Relaxed crystal structures

CsDyBeTe3 (Cmcm), relaxed in r2SCAN:
{"group": "Cmcm", "cell": {"a": 4.311, "b": 17.115, "c": 11.609}, "sites": [["Cs", "4c", 0, 0.2598, 0.25], ["Dy", "4a", 0, 0, 0], ["Be", "4c", 0, 0.5383, 0.25], ["Te", "4c", 0, 0.9479, 0.25], ["Te", "8f", 0, 0.3829, 0.572]]}

CsTbBeSe3 (Cmcm), relaxed in r2SCAN:
{"group": "Cmcm", "cell": {"a": 4.065, "b": 16.028, "c": 10.881}, "sites": [["Cs", "4c", 0, 0.2619, 0.25], ["Tb", "4a", 0, 0, 0], ["Be", "4c", 0, 0.5408, 0.25], ["Se", "4c", 0, 0.9524, 0.25], ["Se", "8f", 0, 0.3862, 0.5761]]}

MgBe2Te3 (Cc), relaxed in r2SCAN:
{"group": "Cc", "cell": {"a": 7.248, "b": 12.657, "c": 7.185, "beta": 108.59}, "sites": [["Mg", "4a", 0, 0.0863, 0], ["Be", "4a", 0.0012, 0.4165, 0.9944], ["Be", "4a", 0.4969, 0.2429, 0.9936], ["Te", "4a", 0.3557, 0.399, 0.0984], ["Te", "4a", 0.3606, 0.2333, 0.6268], ["Te", "4a", 0.403, 0.0802, 0.1299]]}

BeSe (F-43m), relaxed in r2SCAN:
{"group": "F-43m", "cell": {"a": 5.17}, "sites": [["Be", "4a", 0, 0, 0], ["Se", "4c", 0.25, 0.25, 0.25]]}
